Relaxed crystal structures

SrCoSc2S6 (P63/mcm), relaxed in r2SCAN:
{"group": "P6_3/mcm", "cell": {"a": 6.265, "c": 14.403}, "sites": [["Sr", "2a", 0, 0, 0.25], ["Co", "2b", 0, 0, 0], ["Sc", "4d", "1/3", "2/3", 0], ["S", "12k", 0.3067, 0, 0.094]]}

SrCoSc2S6 (C2/m), relaxed in r2SCAN:
{"group": "C2/m", "cell": {"a": 6.07, "b": 10.855, "c": 7.302, "beta": 104.42}, "sites": [["Sr", "2c", 0, 0, 0.5], ["Co", "2b", 0, 0.5, 0], ["Sc", "4g", 0, 0.1663, 0], ["S", "4i", 0.2504, 0, 0.196], ["S", "8j", 0.2064, 0.3473, 0.1955]]}

SrCoSc2S6 (C2/m), relaxed in r2SCAN:
{"group": "C2/m", "cell": {"a": 21.543, "b": 3.647, "c": 12.146, "beta": 115.99}, "sites": [["Sr", "4i", 0.3494, 0, 0.8279], ["Sc", "4i", 0.8217, 0, 0.1418], ["Sc", "4i", 0.3275, 0, 0.4872], ["Co", "4i", 0.9849, 0, 0.2289], ["S", "4i", 0.8467, 0, 0.3637], ["S", "4i", 0.7693, 0, 0.9029], ["S", "4i", 0.407, 0, 0.1303], ["S", "4i", 0.8074, 0, 0.6207], ["S", "4i", 0.4608, 0, 0.6535], ["S", "4i", 0.9698, 0, 0.9073]]}

SrCoSc2S6 (Cm), relaxed in r2SCAN:
{"group": "Cm", "cell": {"a": 73.464, "b": 3.69, "c": 11.673, "beta": 94.92}, "sites": [["Sr", "2a", 0.6691, 0, 0.829], ["Sr", "2a", 0.1038, 0, 0.3107], ["Sr", "2a", 0.478, 0, 0.7141], ["Sr", "2a", 0.9145, 0, 0.203], ["Sr", "2a", 0.3224, 0, 0.1497], ["Sr", "2a", 0.8827, 0, 0.6895], ["Sr", "2a", 0.509, 0, 0.2306], ["Sr", "2a", 0.0723, 0, 0.7881], ["Sc", "2a", 0.1558, 0, 0.4913], ["Sc", "2a", 0.6182, 0, 0.6329], ["Sc", "2a", 0.6528, 0, 0.1468], ["Sc", "2a", 0.114, 0, 0.9879], ["Sc", "2a", 0.965, 0, 0.3865], ["Sc", "2a", 0.4281, 0, 0.5294], ["Sc", "2a", 0.4666, 0, 0.0282], ["Sc", "2a", 0.925, 0, 0.887], ["Sc", "2a", 0.8311, 0, 0.8051], ["Sc", "2a", 0.369, 0, -0.002], ["Sc", "2a", 0.3327, 0, 0.4711], ["Sc", "2a", 0.8733, 0, 0.3629], ["Sc", "2a", 0.0219, 0, 0.9175], ["Sc", "2a", 0.559, 0, 0.0991], ["Sc", "2a", 0.5203, 0, 0.557], ["Sc", "2a", 0.062, 0, 0.4621], ["S", "2a", 0.1655, 0, 0.2823], ["S", "2a", 0.6051, 0, 0.8378], ["S", "2a", 0.1425, 0, 0.6896], ["S", "2a", 0.6314, 0, 0.4352], ["S", "2a", 0.678, 0, 0.547], ["S", "2a", 0.0955, 0, 0.5672], ["S", "2a", 0.1486, 0, 0.9851], ["S", "2a", 0.6186, 0, 0.1408], ["S", "2a", 0.9763, 0, 0.1774], ["S", "2a", 0.4156, 0, 0.7377], ["S", "2a", 0.9518, 0, 0.5841], ["S", "2a", 0.4413, 0, 0.332], ["S", "2a", 0.4874, 0, 0.4516], ["S", "2a", 0.9062, 0, 0.4625], ["S", "2a", 0.9596, 0, 0.8771], ["S", "2a", 0.4317, 0, 0.0382], ["S", "2a", 0.8234, 0, 0.5977], ["S", "2a", 0.3815, 0, 0.2174], ["S", "2a", 0.8442, 0, 0.019], ["S", "2a", 0.3547, 0, 0.7891], ["S", "2a", 0.3031, 0, 0.8376], ["S", "2a", 0.8913, 0, 0.9548], ["S", "2a", 0.8395, 0, 0.3222], ["S", "2a", 0.3676, 0, 0.5084], ["S", "2a", 0.0105, 0, 0.6959], ["S", "2a", 0.571, 0, 0.3218], ["S", "2a", 0.0352, 0, 0.1287], ["S", "2a", 0.5454, 0, 0.8879], ["S", "2a", 0.4994, 0, 0.9584], ["S", "2a", 0.0808, 0, 0.055], ["S", "2a", 0.0273, 0, 0.4138], ["S", "2a", 0.5551, 0, 0.6053], ["Co", "2a", 0.1935, 0, 0.2], ["Co", "2a", 0.7087, 0, 0.5179], ["Co", "2a", 0.2257, 0, 0.7974], ["Co", "2a", 0.7351, 0, 0.09], ["Co", "2a", 0.2471, 0, 0.383], ["Co", "2a", 0.7659, 0, 0.6762], ["Co", "2a", 0.279, 0, 0.9823], ["Co", "2a", 0.7844, 0, 0.2907], ["S", "2a", 0.6842, 0, 0.0915], ["S", "2a", 0.7051, 0, 0.3187], ["S", "2a", 0.2273, 0, 0.5137], ["S", "2a", 0.2029, 0, 0.9109], ["S", "2a", 0.7103, 0, 0.7087], ["S", "2a", 0.7381, 0, 0.8947], ["S", "2a", 0.2155, 0, 0.0803], ["S", "2a", 0.2548, 0, 0.0917], ["S", "2a", 0.7334, 0, 0.2863], ["S", "2a", 0.7642, 0, 0.4695], ["S", "2a", 0.2459, 0, 0.6697], ["S", "2a", 0.2864, 0, 0.6811], ["S", "2a", 0.7667, 0, 0.872], ["S", "2a", 0.7914, 0, 0.098], ["S", "2a", 0.2676, 0, 0.2601], ["S", "2a", 0.3013, 0, 0.3545]]}

SrCoSc2S6 (Pnma), relaxed in r2SCAN:
{"group": "Pnma", "cell": {"a": 11.399, "b": 10.746, "c": 13.346}, "sites": [["Sr", "8d", 0.7606, 0.062, 0.6669], ["Co", "4c", 0.4207, 0.75, 0.0961], ["Sc", "8d", 0.4154, 0.0798, 0.1002], ["Co", "4c", 0.4414, 0.75, 0.6189], ["Sc", "8d", 0.4362, 0.0849, 0.6039], ["S", "4c", 0.2197, 0.75, 0.1596], ["S", "8d", 0.1988, 0.0953, 0.1472], ["S", "4c", 0.1096, 0.75, 0.4636], ["S", "8d", 0.1191, 0.1017, 0.481], ["S", "4c", 0.5061, 0.75, 0.7771], ["S", "8d", 0.5299, 0.0964, 0.7859], ["S", "4c", 0.4082, 0.75, 0.4448], ["S", "8d", 0.4224, 0.0989, 0.4166]]}

SrCoSc2S6 (Cm), relaxed in r2SCAN:
{"group": "Cm", "cell": {"a": 74.702, "b": 3.669, "c": 11.6, "beta": 94.27}, "sites": [["Sr", "2a", 0.6691, 0, 0.829], ["Sr", "2a", 0.1114, 0, 0.3167], ["Sr", "2a", 0.4867, 0, 0.7285], ["Sr", "2a", 0.9239, 0, 0.223], ["Sr", "2a", 0.3344, 0, 0.1699], ["Sr", "2a", 0.8929, 0, 0.7106], ["Sr", "2a", 0.5173, 0, 0.2431], ["Sr", "2a", 0.0801, 0, 0.7978], ["Sc", "2a", 0.1628, 0, 0.4916], ["Sc", "2a", 0.6239, 0, 0.6353], ["Sc", "2a", 0.6616, 0, 0.1564], ["Sc", "2a", 0.1212, 0, 0.9994], ["Sc", "2a", 0.9738, 0, 0.4033], ["Sc", "2a", 0.4372, 0, 0.5476], ["Sc", "2a", 0.4756, 0, 0.0445], ["Sc", "2a", 0.9348, 0, 0.9054], ["Sc", "2a", 0.8419, 0, 0.8351], ["Sc", "2a", 0.38, 0, 0.0198], ["Sc", "2a", 0.3423, 0, 0.5003], ["Sc", "2a", 0.8828, 0, 0.385], ["Sc", "2a", 0.0303, 0, 0.9304], ["Sc", "2a", 0.5668, 0, 0.1099], ["Sc", "2a", 0.5284, 0, 0.5699], ["Sc", "2a", 0.0692, 0, 0.4695], ["S", "2a", 0.1722, 0, 0.29], ["S", "2a", 0.6125, 0, 0.8463], ["S", "2a", 0.1472, 0, 0.6872], ["S", "2a", 0.6389, 0, 0.4429], ["S", "2a", 0.6865, 0, 0.5696], ["S", "2a", 0.1019, 0, 0.5711], ["S", "2a", 0.1549, 0, 0.9963], ["S", "2a", 0.6271, 0, 0.1515], ["S", "2a", 0.9852, 0, 0.1935], ["S", "2a", 0.4252, 0, 0.7567], ["S", "2a", 0.9606, 0, 0.6015], ["S", "2a", 0.4505, 0, 0.3492], ["S", "2a", 0.4959, 0, 0.4672], ["S", "2a", 0.9154, 0, 0.4828], ["S", "2a", 0.9688, 0, 0.893], ["S", "2a", 0.4414, 0, 0.0573], ["S", "2a", 0.8327, 0, 0.6265], ["S", "2a", 0.3915, 0, 0.2402], ["S", "2a", 0.8564, 0, 0.047], ["S", "2a", 0.3654, 0, 0.8118], ["S", "2a", 0.3172, 0, 0.8832], ["S", "2a", 0.902, 0, 0.9755], ["S", "2a", 0.8491, 0, 0.3479], ["S", "2a", 0.3769, 0, 0.531], ["S", "2a", 0.0188, 0, 0.7097], ["S", "2a", 0.5788, 0, 0.3303], ["S", "2a", 0.0434, 0, 0.1412], ["S", "2a", 0.5536, 0, 0.8987], ["S", "2a", 0.5081, 0, 0.973], ["S", "2a", 0.0887, 0, 0.0659], ["S", "2a", 0.0351, 0, 0.4248], ["S", "2a", 0.5626, 0, 0.6153], ["Co", "2a", 0.2097, 0, 0.6169], ["Co", "2a", 0.2096, 0, 0.0894], ["Co", "2a", 0.7374, 0, 0.4046], ["Co", "2a", 0.7387, 0, 0.8691], ["Co", "2a", 0.7958, 0, 0.9034], ["Co", "2a", 0.7938, 0, 0.4002], ["Co", "2a", 0.2677, 0, 0.651], ["Co", "2a", 0.2658, 0, 0.1321], ["S", "2a", 0.6916, 0, 0.0527], ["S", "2a", 0.1995, 0, 0.7923], ["S", "2a", 0.7269, 0, 0.6805], ["S", "2a", 0.7252, 0, 0.1609], ["S", "2a", 0.2194, 0, 0.4395], ["S", "2a", 0.2209, 0, 0.9158], ["S", "2a", 0.3118, 0, 0.3746], ["S", "2a", 0.8046, 0, 0.0967], ["S", "2a", 0.279, 0, 0.9458], ["S", "2a", 0.2779, 0, 0.4557], ["S", "2a", 0.7864, 0, 0.7084], ["S", "2a", 0.783, 0, 0.1993], ["S", "2a", 0.2537, 0, 0.3436], ["S", "2a", 0.2565, 0, 0.8227], ["S", "2a", 0.7504, 0, 0.5842], ["S", "2a", 0.7487, 0, 0.0693]]}

SrSc2TiS6 (P63/mcm), no spin, relaxed in r2SCAN:
{"group": "P6_3/mcm", "cell": {"a": 6.307, "c": 14.483}, "sites": [["Sr", "2a", 0, 0, 0.25], ["Ti", "2b", 0, 0, 0], ["Sc", "4d", "1/3", "2/3", 0], ["S", "12k", 0.3192, 0, 0.0975]]}

SrSc2TiS6 (Cm), no spin, relaxed in r2SCAN:
{"group": "Cm", "cell": {"a": 76.228, "b": 3.735, "c": 11.88, "beta": 92.35}, "sites": [["Sr", "2a", 0.6691, 0, 0.829], ["Sr", "2a", 0.1076, 0, 0.3291], ["Sr", "2a", 0.4874, 0, 0.7739], ["Sr", "2a", 0.9274, 0, 0.2792], ["Sr", "2a", 0.3397, 0, 0.2418], ["Sr", "2a", 0.8967, 0, 0.7719], ["Sr", "2a", 0.5173, 0, 0.282], ["Sr", "2a", 0.0771, 0, 0.8179], ["Sc", "2a", 0.1559, 0, 0.5004], ["Sc", "2a", 0.6204, 0, 0.6533], ["Sc", "2a", 0.6554, 0, 0.1402], ["Sc", "2a", 0.1169, 0, 1.0092], ["Sc", "2a", 0.9751, 0, 0.4492], ["Sc", "2a", 0.4398, 0, 0.6035], ["Sc", "2a", 0.477, 0, 0.0902], ["Sc", "2a", 0.9374, 0, 0.9613], ["Sc", "2a", 0.8489, 0, 0.9128], ["Sc", "2a", 0.3851, 0, 0.0905], ["Sc", "2a", 0.3482, 0, 0.5717], ["Sc", "2a", 0.8873, 0, 0.4504], ["Sc", "2a", 0.0295, 0, 0.9631], ["Sc", "2a", 0.5648, 0, 0.1358], ["Sc", "2a", 0.5277, 0, 0.6032], ["Sc", "2a", 0.0674, 0, 0.4963], ["S", "2a", 0.1639, 0, 0.2822], ["S", "2a", 0.6086, 0, 0.8619], ["S", "2a", 0.1435, 0, 0.6976], ["S", "2a", 0.6336, 0, 0.4541], ["S", "2a", 0.6778, 0, 0.5689], ["S", "2a", 0.0993, 0, 0.5918], ["S", "2a", 0.1501, 0, 0.99], ["S", "2a", 0.6225, 0, 0.1581], ["S", "2a", 0.9861, 0, 0.2366], ["S", "2a", 0.4285, 0, 0.8152], ["S", "2a", 0.9628, 0, 0.6487], ["S", "2a", 0.4525, 0, 0.4036], ["S", "2a", 0.4965, 0, 0.5069], ["S", "2a", 0.919, 0, 0.5441], ["S", "2a", 0.9707, 0, 0.9428], ["S", "2a", 0.4439, 0, 0.1093], ["S", "2a", 0.8415, 0, 0.7044], ["S", "2a", 0.3961, 0, 0.307], ["S", "2a", 0.8622, 0, 0.1216], ["S", "2a", 0.3717, 0, 0.8879], ["S", "2a", 0.3268, 0, 0.9766], ["S", "2a", 0.9061, 0, 1.041], ["S", "2a", 0.8544, 0, 0.4183], ["S", "2a", 0.3818, 0, 0.5948], ["S", "2a", 0.0189, 0, 0.7451], ["S", "2a", 0.5763, 0, 0.3544], ["S", "2a", 0.0421, 0, 0.1697], ["S", "2a", 0.5523, 0, 0.9298], ["S", "2a", 0.5084, 0, 1.01], ["S", "2a", 0.0858, 0, 0.0876], ["S", "2a", 0.0344, 0, 0.4594], ["S", "2a", 0.5611, 0, 0.6399], ["Ti", "2a", 0.1944, 0, 0.2064], ["Ti", "2a", 0.7077, 0, 0.5248], ["Ti", "2a", 0.2266, 0, 0.8293], ["Ti", "2a", 0.7454, 0, 0.1364], ["Ti", "2a", 0.2576, 0, 0.4729], ["Ti", "2a", 0.7798, 0, 0.7364], ["Ti", "2a", 0.2986, 0, 1.0464], ["Ti", "2a", 0.7993, 0, 0.3877], ["S", "2a", 0.6868, 0, 0.081], ["S", "2a", 0.7011, 0, 0.3275], ["S", "2a", 0.2243, 0, 0.4922], ["S", "2a", 0.1988, 0, 0.8703], ["S", "2a", 0.7208, 0, 0.7011], ["S", "2a", 0.7412, 0, 0.9316], ["S", "2a", 0.2247, 0, 0.1509], ["S", "2a", 0.2661, 0, 0.1202], ["S", "2a", 0.7478, 0, 0.3458], ["S", "2a", 0.7775, 0, 0.5332], ["S", "2a", 0.2563, 0, 0.6946], ["S", "2a", 0.2979, 0, 0.7238], ["S", "2a", 0.7881, 0, 0.9412], ["S", "2a", 0.8075, 0, 0.1899], ["S", "2a", 0.2809, 0, 0.3356], ["S", "2a", 0.3176, 0, 0.4577]]}

SrCoSc2S6 (C2/m), relaxed in r2SCAN:
{"group": "C2/m", "cell": {"a": 14.129, "b": 3.702, "c": 32.683, "beta": 90.59}, "sites": [["Sr", "4i", 0.0397, 0, 0.0975], ["Sr", "4i", 0.1255, 0, 0.2972], ["Co", "4i", 0.0753, 0, 0.5625], ["Co", "4i", 0.3254, 0, 0.5302], ["Sc", "4i", 0.1447, 0, 0.7572], ["Sc", "4i", 0.2286, 0, 0.9525], ["Sc", "4i", 0.3077, 0, 0.1486], ["Sc", "4i", 0.3982, 0, 0.3408], ["S", "4i", 0, 0, 0.6297], ["S", "4i", 0.0788, 0, 0.8289], ["S", "4i", 0.1588, 0, 0.024], ["S", "4i", 0.1723, 0, 0.5119], ["S", "4i", 0.1937, 0, 0.425], ["S", "4i", 0.2204, 0, 0.6838], ["S", "4i", 0.2418, 0, 0.221], ["S", "4i", 0.3068, 0, 0.8794], ["S", "4i", 0.3376, 0, 0.4138], ["S", "4i", 0.3856, 0, 0.0754], ["S", "4i", 0.474, 0, 0.2695], ["S", "4i", 0.4844, 0, 0.5329]]}
